Relaxed structures: I-42d AgGaS2(110) on I-42d CuAlS2(101)

3 cells of AgGaS2(110) on 4 of CuAlS2(101), with [1-1-1] along [11-1]; the film is strained by +0.9% and −2.5% in the plane and +1.1% along its normal. The learned potential PET-MAD placed the film on the substrate, for up to three pairs of terminations. DFT then relaxed up to 6 Å on each side of the interface, with the rest of the substrate held and the rest of the film rigid, and the same atoms of each slab alone.

The interface (33 Ag, 32 Al, 32 Cu, 33 Ga and 130 S atoms), relaxed in r2SCAN+rVV10:
260
Lattice="-2.6386 5.8518 0 -18.4702 -5.8518 0 0 0 53.76" pbc="T T F"
S -20.123 -1.872 6.539
S -14.845 -1.872 6.539
S -9.568 -1.872 6.539
S -6.93 3.98 6.539
Cu -18.567 -3.168 7.148
Cu -13.29 -3.168 7.148
Cu -10.651 2.684 7.148
Cu -5.374 2.684 7.148
Cu -18.796 -0.597 7.777
Cu -13.519 -0.597 7.777
Cu -8.242 -0.597 7.777
Cu -2.965 -0.597 7.777
S -17.041 -4.327 8.077
S -14.402 1.525 8.077
S -9.125 1.525 8.077
S -3.848 1.525 8.077
Al -15.746 -2.464 8.481
Al -10.469 -2.465 8.481
Al -7.831 3.387 8.481
Al -2.554 3.387 8.481
S -17.081 -0.739 9.194
S -11.804 -0.739 9.194
S -6.527 -0.739 9.194
S -3.888 5.112 9.194
Al -18.479 -4.789 9.776
Al -15.841 1.062 9.776
Al -10.564 1.062 9.776
Al -5.286 1.062 9.776
S -14.523 -3.051 10.334
S -11.885 2.801 10.334
S -6.608 2.801 10.334
S -1.331 2.801 10.334
Cu -18.472 -1.281 10.938
Cu -13.194 -1.281 10.938
Cu -7.917 -1.281 10.938
Cu -5.279 4.571 10.938
S -17.186 -5.378 11.532
S -14.547 0.474 11.532
S -9.27 0.474 11.532
S -3.993 0.474 11.532
Cu -15.832 -3.618 12.121
Cu -13.193 2.234 12.121
Cu -7.916 2.234 12.121
Cu -2.639 2.234 12.121
S -17.151 -1.842 12.741
S -11.874 -1.842 12.741
S -6.597 -1.842 12.741
S -3.958 4.01 12.741
Al -15.832 -0.097 13.299
Al -10.554 -0.097 13.299
Al -5.277 -0.097 13.299
Al -2.639 5.755 13.299
S -14.477 -4.188 13.887
S -11.839 1.664 13.887
S -6.562 1.664 13.887
S -1.284 1.664 13.887
Al -18.47 -2.428 14.476
Al -13.193 -2.428 14.476
Al -7.916 -2.428 14.476
Al -5.277 3.424 14.476
S -19.789 -0.683 15.034
S -14.512 -0.683 15.034
S -9.235 -0.683 15.034
S -3.958 -0.683 15.034
Cu -15.832 -4.759 15.654
Cu -13.193 1.093 15.654
Cu -7.916 1.093 15.654
Cu -2.639 1.093 15.654
S -17.186 -2.999 16.243
S -11.908 -2.999 16.243
S -9.27 2.853 16.243
S -3.993 2.853 16.243
Cu -15.832 -1.238 16.831
Cu -10.554 -1.238 16.831
Cu -5.277 -1.238 16.831
Cu -2.639 4.614 16.831
S -17.151 0.538 17.451
S -11.874 0.538 17.451
S -6.597 0.538 17.451
S -1.319 0.538 17.451
Al -18.47 -3.569 18.009
Al -13.193 -3.569 18.009
Al -10.554 2.283 18.009
Al -5.277 2.283 18.009
S -19.755 -1.809 18.598
S -14.477 -1.809 18.598
S -9.2 -1.809 18.598
S -6.562 4.043 18.598
Al -18.463 -0.056 19.184
Al -13.18 -0.056 19.218
Al -7.927 -0.026 19.16
Al -2.643 -0.048 19.182
S -17.112 -4.132 19.715
S -3.958 1.687 19.747
S -14.525 1.688 19.756
S -9.244 1.709 19.773
Cu -10.583 -2.374 20.332
Cu -15.754 -2.408 20.436
Cu -7.871 3.469 20.412
Cu -2.643 3.461 20.361
S -17.19 -0.661 20.948
S -6.6 -0.57 20.883
S -4.002 5.215 20.921
S -11.905 -0.634 21.021
Cu -18.515 -4.704 21.396
Cu -15.861 1.108 21.543
Cu -5.133 1.097 21.636
Cu -10.561 1.164 21.6
S -9.235 -2.856 22.127
S -6.456 2.911 22.149
S -1.34 2.874 22.155
S -14.538 -3.017 22.311
Al -18.628 -1.133 22.63
Al -7.999 -1.016 22.578
Al -13.203 -1.241 22.802
Al -5.198 4.717 22.782
S -17.299 -5.307 23.204
S -14.486 0.506 23.271
S -9.158 0.709 23.401
S -3.851 0.573 23.474
Al -13.169 2.207 23.798
Al -16.092 -3.596 23.896
Al -2.64 2.382 23.944
Al -7.84 2.51 23.853
S -6.36 -1.434 24.021
S -17.23 -1.65 24.357
S -3.787 4.209 24.442
S -11.918 -1.985 24.589
S -11.728 1.673 25.462
Ag -10.079 -0.429 25.668
S -1.51 1.981 26
S -7.185 2.724 26.049
S -16.03 -4.149 26.145
Ag -13.578 -3.14 26.168
Ga -17.907 -2.836 26.22
Ga -5.857 -1.281 26.25
S -15.182 0.319 26.465
Ag -4.949 3.701 26.613
S -7.957 -1.03 26.993
Ga -13.246 1.239 26.966
S -4.77 0.402 27.583
Ga -2.59 1.099 27.919
Ag -11.877 -1.245 27.961
S -17.987 -1.61 28.119
Ag -19.807 0.182 28.054
Ga -15.902 -0.736 28.323
S -3.768 5.207 28.282
S -9.397 1.473 28.409
S -14.215 -2.241 28.564
Ag -6.737 1.848 28.564
Ga -10.775 3.248 28.589
S -10.362 -3.211 28.667
S -2.595 2.291 29.937
Ag -5.287 -0.461 29.963
S -15.83 0.483 30.216
Ga -14.614 -3.623 30.322
Ga -9.32 0.305 30.334
Ga -4.001 4.096 30.284
S -16.751 -4.465 30.407
Ag -18.695 -2.778 30.36
S -7.692 -1.289 30.38
S -11.44 -0.522 30.498
S -6.202 3.427 30.459
Ag -13.433 0.973 30.551
S -14.095 -2.474 32.21
S -8.818 1.427 32.21
S -3.541 5.329 32.21
Ga -11.951 -1.708 32.36
Ag -15.932 -0.726 32.385
Ga -19.867 0.243 32.36
Ag -2.739 1.225 32.385
Ga -6.674 2.193 32.36
Ag -10.655 3.176 32.385
S -18.355 -1.446 32.521
S -5.162 0.504 32.521
S -13.078 2.455 32.521
S -17.038 -4.372 34.264
S -11.76 -0.471 34.264
S -6.483 3.43 34.264
Ag -14.615 -3.656 34.402
Ga -18.546 -2.681 34.426
Ga -5.353 -0.731 34.426
Ag -9.337 0.245 34.402
Ga -13.269 1.22 34.426
Ag -4.06 4.147 34.402
S -7.497 -1.498 34.576
S -15.413 0.453 34.576
S -2.22 2.403 34.576
S -18.053 -1.499 36.308
S -4.86 0.452 36.308
S -12.776 2.403 36.308
Ag -11.974 -1.701 36.482
Ga -15.909 -0.733 36.457
Ag -19.89 0.25 36.482
Ga -2.716 1.218 36.457
Ag -6.697 2.2 36.482
Ga -10.632 3.169 36.457
S -14.398 -2.421 36.619
S -9.12 1.48 36.619
S -3.843 5.381 36.619
S -7.803 -1.447 38.362
S -15.718 0.504 38.362
S -2.526 2.455 38.362
Ga -14.588 -3.657 38.523
Ag -18.573 -2.681 38.5
Ag -5.38 -0.73 38.5
Ga -9.311 0.245 38.523
Ag -13.295 1.221 38.5
Ga -4.034 4.146 38.523
S -16.732 -4.424 38.674
S -11.455 -0.523 38.674
S -6.178 3.378 38.674
S -14.095 -2.474 40.406
S -8.818 1.427 40.406
S -3.541 5.329 40.406
Ga -11.951 -1.708 40.555
Ag -15.932 -0.726 40.58
Ga -19.867 0.243 40.555
Ag -2.739 1.225 40.58
Ga -6.674 2.193 40.555
Ag -10.655 3.176 40.58
S -18.355 -1.446 40.717
S -5.162 0.504 40.717
S -13.078 2.455 40.717
S -17.068 -4.411 42.504
Ag -14.637 -3.696 42.548
S -11.79 -0.51 42.504
Ag -9.36 0.206 42.548
S -6.513 3.392 42.504
Ag -4.083 4.107 42.548
Ga -18.555 -2.689 42.609
Ga -5.362 -0.738 42.609
Ga -13.278 1.212 42.609
S -7.495 -1.521 42.774
S -15.411 0.429 42.774
S -2.218 2.38 42.774
S -18.071 -1.434 44.443
S -4.878 0.517 44.443
S -12.794 2.467 44.443
Ga -15.882 -0.792 44.662
Ga -2.689 1.159 44.662
Ga -10.605 3.109 44.662
S -14.318 -2.451 44.775
S -9.041 1.45 44.775
S -3.764 5.351 44.775
Ag -17.144 -5.415 44.941
Ag -11.867 -1.514 44.941
Ag -6.59 2.388 44.941
Ga -14.871 -4.074 46.226
Ga -9.594 -0.173 46.226
Ga -4.317 3.728 46.226
Ag -18.559 -3.099 46.265
Ag -5.366 -1.149 46.265
Ag -13.282 0.802 46.265
S -7.868 -1.564 46.592
S -15.784 0.387 46.592
S -2.591 2.338 46.592
S -16.733 -4.44 47.245
S -11.456 -0.539 47.245
S -6.179 3.362 47.245

The strained slab of I-42d AgGaS2(110) alone (33 Ag, 33 Ga and 66 S atoms), relaxed in r2SCAN+rVV10:
132
Lattice="-2.6386 5.8518 0 -18.4702 -5.8518 0 0 0 35.84" pbc="T T F"
S -17.1 -4.391 7.141
S -11.823 -0.489 7.141
S -6.546 3.413 7.141
S -7.535 -1.604 7.813
S -15.45 0.345 7.812
S -2.257 2.296 7.813
Ag -14.897 -4.019 8.127
Ag -9.62 -0.117 8.127
Ag -4.343 3.784 8.127
Ga -18.541 -3.165 8.182
Ga -5.348 -1.213 8.182
Ga -13.264 0.737 8.181
Ag -17.241 -5.38 9.468
Ag -11.964 -1.479 9.468
Ag -6.687 2.423 9.467
S -18.14 -1.47 9.604
S -4.948 0.482 9.604
S -12.863 2.431 9.604
Ga -15.955 -0.774 9.713
Ga -2.762 1.177 9.713
Ga -10.678 3.128 9.713
S -14.355 -2.386 9.939
S -9.079 1.516 9.938
S -3.801 5.417 9.939
S -7.824 -1.478 11.621
S -15.74 0.473 11.621
S -2.547 2.424 11.621
Ga -14.588 -3.676 11.799
Ag -18.587 -2.728 11.793
Ag -5.394 -0.777 11.793
Ga -9.311 0.225 11.799
Ag -13.309 1.173 11.793
Ga -4.034 4.126 11.799
S -16.729 -4.474 11.893
S -11.452 -0.573 11.892
S -6.175 3.328 11.893
S -14.097 -2.484 13.665
S -8.819 1.417 13.665
S -3.542 5.319 13.665
Ga -11.953 -1.718 13.815
Ag -15.933 -0.736 13.84
Ga -19.868 0.233 13.815
Ag -2.74 1.215 13.84
Ga -6.675 2.183 13.815
Ag -10.656 3.166 13.84
S -18.357 -1.456 13.977
S -5.164 0.495 13.977
S -13.08 2.445 13.977
S -17.039 -4.382 15.719
S -11.762 -0.481 15.719
S -6.485 3.42 15.719
Ag -14.616 -3.666 15.858
Ga -18.547 -2.691 15.881
Ga -5.354 -0.741 15.881
Ag -9.339 0.235 15.858
Ga -13.27 1.21 15.881
Ag -4.062 4.137 15.858
S -7.499 -1.508 16.032
S -15.415 0.443 16.032
S -2.222 2.393 16.032
S -18.054 -1.509 17.763
S -4.861 0.442 17.763
S -12.777 2.393 17.763
Ag -11.975 -1.711 17.938
Ga -15.91 -0.742 17.913
Ag -19.891 0.24 17.938
Ga -2.717 1.208 17.913
Ag -6.698 2.19 17.938
Ga -10.633 3.159 17.913
S -14.399 -2.431 18.074
S -9.122 1.47 18.074
S -3.845 5.371 18.074
S -7.804 -1.456 19.817
S -15.72 0.494 19.817
S -2.527 2.445 19.817
Ga -14.589 -3.667 19.979
Ag -18.574 -2.691 19.956
Ag -5.381 -0.74 19.956
Ga -9.312 0.235 19.979
Ag -13.297 1.211 19.956
Ga -4.035 4.136 19.979
S -16.734 -4.434 20.13
S -11.457 -0.533 20.13
S -6.179 3.369 20.13
S -14.097 -2.484 21.861
S -8.819 1.417 21.861
S -3.542 5.319 21.861
Ga -11.953 -1.718 22.011
Ag -15.933 -0.736 22.035
Ga -19.868 0.233 22.011
Ag -2.74 1.215 22.035
Ga -6.675 2.183 22.011
Ag -10.656 3.166 22.035
S -18.357 -1.456 22.172
S -5.164 0.495 22.172
S -13.08 2.445 22.172
S -17.069 -4.421 23.959
Ag -14.639 -3.706 24.004
S -11.792 -0.52 23.959
Ag -9.362 0.196 24.004
S -6.515 3.382 23.959
Ag -4.084 4.097 24.004
Ga -18.557 -2.699 24.065
Ga -5.364 -0.748 24.065
Ga -13.279 1.202 24.065
S -7.497 -1.531 24.229
S -15.412 0.419 24.229
S -2.22 2.37 24.229
S -18.073 -1.444 25.899
S -4.88 0.507 25.899
S -12.795 2.457 25.899
Ga -15.883 -0.802 26.117
Ga -2.691 1.149 26.117
Ga -10.606 3.1 26.117
S -14.32 -2.461 26.231
S -9.043 1.44 26.231
S -3.765 5.341 26.231
Ag -17.145 -5.425 26.396
Ag -11.868 -1.524 26.396
Ag -6.591 2.378 26.396
Ga -14.873 -4.084 27.682
Ag -18.56 -3.109 27.721
Ag -5.367 -1.158 27.721
Ga -9.596 -0.183 27.682
Ag -13.283 0.792 27.721
Ga -4.318 3.719 27.682
S -7.87 -1.573 28.047
S -15.785 0.377 28.047
S -2.592 2.328 28.047
S -16.735 -4.45 28.701
S -11.457 -0.549 28.701
S -6.18 3.352 28.701

The interface (33 Ag, 32 Al, 32 Cu, 33 Ga and 130 S atoms), relaxed in r2SCAN+rVV10:
260
Lattice="-2.6386 5.8518 0 -18.4702 -5.8518 0 0 0 53.76" pbc="T T F"
S -17.142 -4.226 6.565
S -14.504 1.626 6.565
S -9.227 1.626 6.565
S -3.95 1.626 6.565
S -17.163 -0.674 7.497
S -11.886 -0.674 7.497
S -6.609 -0.674 7.497
S -3.97 5.178 7.497
Al -16.245 -2.648 7.723
Al -10.968 -2.648 7.723
Al -8.329 3.203 7.723
Al -3.052 3.203 7.723
Al -18.459 -4.879 8.203
Al -15.82 0.973 8.203
Al -10.543 0.973 8.203
Al -5.266 0.973 8.203
S -19.697 -3.061 8.907
S -14.42 -3.061 8.907
S -11.781 2.791 8.907
S -6.504 2.791 8.907
Cu -18.314 -1.277 9.366
Cu -13.036 -1.277 9.366
Cu -7.759 -1.278 9.366
Cu -5.121 4.574 9.366
S -17.18 -5.435 10.02
S -14.541 0.417 10.02
S -9.264 0.417 10.02
S -3.987 0.417 10.02
Cu -15.873 -3.644 10.569
Cu -13.235 2.208 10.569
Cu -7.958 2.208 10.569
Cu -2.68 2.208 10.569
S -17.138 -1.848 11.246
S -11.861 -1.848 11.246
S -6.584 -1.848 11.246
S -3.945 4.004 11.246
Al -15.832 -0.097 11.794
Al -10.554 -0.097 11.794
Al -5.277 -0.097 11.794
Al -2.639 5.755 11.794
S -14.477 -4.188 12.383
S -11.839 1.664 12.383
S -6.562 1.664 12.383
S -1.284 1.664 12.383
Al -18.47 -2.428 12.971
Al -13.193 -2.428 12.971
Al -7.916 -2.428 12.971
Al -5.277 3.424 12.971
S -19.789 -0.683 13.529
S -14.512 -0.683 13.529
S -9.235 -0.683 13.529
S -3.958 -0.683 13.529
Cu -15.832 -4.759 14.149
Cu -13.193 1.093 14.149
Cu -7.916 1.093 14.149
Cu -2.639 1.093 14.149
S -17.186 -2.999 14.738
S -11.908 -2.999 14.738
S -9.27 2.853 14.738
S -3.993 2.853 14.738
Cu -15.832 -1.238 15.327
Cu -10.554 -1.238 15.327
Cu -5.277 -1.238 15.327
Cu -2.639 4.614 15.327
S -17.151 0.538 15.946
S -11.874 0.538 15.946
S -6.597 0.538 15.946
S -1.319 0.538 15.946
Al -18.47 -3.569 16.504
Al -13.193 -3.569 16.504
Al -10.554 2.283 16.504
Al -5.277 2.283 16.504
S -19.755 -1.809 17.093
S -14.477 -1.809 17.093
S -9.2 -1.809 17.093
S -6.562 4.043 17.093
Al -18.47 -0.048 17.682
Al -13.193 -0.048 17.682
Al -7.916 -0.048 17.682
Al -2.639 -0.048 17.682
S -17.151 -4.156 18.239
S -14.512 1.696 18.239
S -9.235 1.696 18.239
S -3.958 1.696 18.239
Cu -15.832 -2.379 18.859
Cu -10.554 -2.379 18.859
Cu -7.916 3.472 18.859
Cu -2.639 3.472 18.859
S -11.883 -0.609 19.42
S -6.607 -0.597 19.439
S -3.964 5.27 19.436
S -17.203 -0.653 19.453
Cu -15.858 1.109 19.991
Cu -18.362 -4.75 20.128
Cu -5.231 1.145 20.099
Cu -10.57 1.171 20.053
S -9.234 -2.887 20.648
S -1.294 2.86 20.648
S -6.557 2.973 20.579
S -14.523 -2.994 20.664
Al -13.185 -1.241 21.147
Al -18.413 -1.294 21.248
Al -7.909 -1.133 21.206
Al -5.302 4.738 21.173
S -14.492 0.495 21.704
S -9.102 0.695 21.751
S -17.012 -5.353 21.918
S -3.968 0.579 21.952
Al -13.19 2.231 22.35
Al -7.875 2.533 22.35
Al -2.668 2.38 22.38
Al -15.663 -3.649 22.526
S -3.892 4.206 22.828
S -11.824 -1.786 22.863
S -17.047 -1.895 22.967
S -6.589 -1.597 22.975
Cu -10.823 0.258 23.017
Cu -0.275 0.335 23.342
Cu -15.51 -0.271 23.586
Cu -5.39 0.231 23.84
S -6.648 2.104 24.082
S -14.238 -4.236 24.207
Cu -13.581 -2.065 24.227
S -12.176 1.563 24.166
Cu -10.391 2.823 24.173
S -1.494 1.969 24.272
Cu -18.535 -2.255 24.607
Cu -5.218 3.738 24.64
S -14.692 -0.902 25.764
Ag -12.056 -0.343 25.876
Ga -16.502 0.37 26.186
S -4.853 0.766 26.166
Ga -2.62 1.086 26.226
S -9.522 2.345 26.214
S -4.149 5.014 26.17
S -18.42 -0.888 26.314
Ag -7.079 3.023 26.356
Ag -17.921 -5.402 26.56
S -10.621 -2.343 26.558
Ga -8.427 -2.152 26.908
Ag -15.056 -2.281 27.836
S -2.315 2.648 27.906
S -7.847 -0.376 28.107
S -16.065 1.561 28.077
Ga -18.814 -2.149 28.202
Ga -5.563 -0.048 28.189
S -17.19 -3.728 28.317
Ga -13.856 2.139 28.268
S -12.423 0.356 28.397
Ag -10.066 1.192 28.382
S -6.738 4.099 28.521
Ag -4.098 4.397 28.631
Ag -8.424 -1.808 30.138
S -18.694 -0.835 30.08
Ag -16.299 0.071 30.138
S -5.452 1.202 30.119
S -10.868 -2.562 30.195
Ag -3.055 2.013 30.247
Ga -17.493 -4.923 30.276
Ga -12.419 -0.904 30.296
Ga -7.02 2.834 30.347
S -14.533 -1.724 30.431
S -1.198 0.193 30.451
S -9.211 2.234 30.51
S -17.108 -3.697 32.175
S -11.83 0.204 32.175
S -6.553 4.105 32.175
Ga -14.963 -2.931 32.324
Ag -18.944 -1.949 32.349
Ag -5.751 0.002 32.349
Ga -9.686 0.97 32.324
Ag -13.667 1.952 32.349
Ga -4.409 4.871 32.324
S -8.175 -0.719 32.486
S -16.091 1.232 32.486
S -2.898 3.183 32.486
S -14.773 -1.694 34.229
S -1.58 0.256 34.229
S -9.496 2.207 34.229
Ag -17.627 -4.879 34.367
Ga -8.366 -1.954 34.39
Ag -12.35 -0.978 34.367
Ga -16.281 -0.003 34.39
Ga -3.088 1.947 34.39
Ag -7.073 2.923 34.367
S -10.51 -2.721 34.541
S -18.426 -0.771 34.541
S -5.233 1.18 34.541
S -7.872 -0.771 36.273
S -15.788 1.18 36.273
S -2.595 3.13 36.273
Ag -14.986 -2.924 36.447
Ga -18.921 -1.956 36.422
Ga -5.728 -0.005 36.422
Ag -9.709 0.977 36.447
Ga -13.644 1.946 36.422
Ag -4.432 4.878 36.447
S -17.41 -3.645 36.584
S -12.133 0.257 36.584
S -6.856 4.158 36.584
S -10.815 -2.67 38.326
S -18.731 -0.719 38.326
S -5.538 1.232 38.326
Ga -17.601 -4.88 38.488
Ag -8.392 -1.953 38.465
Ga -12.323 -0.978 38.488
Ag -16.308 -0.003 38.465
Ag -3.115 1.948 38.465
Ga -7.046 2.923 38.488
S -14.468 -1.746 38.639
S -1.275 0.205 38.639
S -9.191 2.155 38.639
S -17.108 -3.697 40.37
S -11.83 0.204 40.37
S -6.553 4.105 40.37
Ga -14.963 -2.931 40.52
Ag -18.944 -1.949 40.545
Ag -5.751 0.002 40.545
Ga -9.686 0.97 40.52
Ag -13.667 1.952 40.545
Ga -4.409 4.871 40.52
S -8.175 -0.719 40.681
S -16.091 1.232 40.681
S -2.898 3.183 40.681
Ag -17.65 -4.919 42.513
S -14.803 -1.733 42.468
Ag -12.373 -1.017 42.513
S -1.61 0.218 42.468
S -9.526 2.168 42.468
Ag -7.095 2.884 42.513
Ga -8.375 -1.962 42.574
Ga -16.291 -0.011 42.574
Ga -3.097 1.94 42.574
S -10.508 -2.745 42.738
S -18.424 -0.794 42.738
S -5.231 1.157 42.738
S -7.891 -0.707 44.408
S -15.806 1.244 44.408
S -2.614 3.195 44.408
Ga -18.895 -2.015 44.627
Ga -5.702 -0.064 44.627
Ga -13.617 1.886 44.627
S -17.331 -3.674 44.74
S -12.054 0.227 44.74
S -6.776 4.128 44.74
Ag -14.879 -2.737 44.906
Ag -9.602 1.164 44.906
Ag -4.325 5.066 44.906
Ga -17.884 -5.297 46.191
Ag -8.378 -2.372 46.23
Ga -12.607 -1.396 46.191
Ag -16.294 -0.421 46.23
Ag -3.101 1.53 46.23
Ga -7.33 2.505 46.191
S -10.881 -2.787 46.557
S -18.796 -0.836 46.557
S -5.603 1.115 46.557
S -14.469 -1.762 47.21
S -1.276 0.188 47.21
S -9.191 2.139 47.21
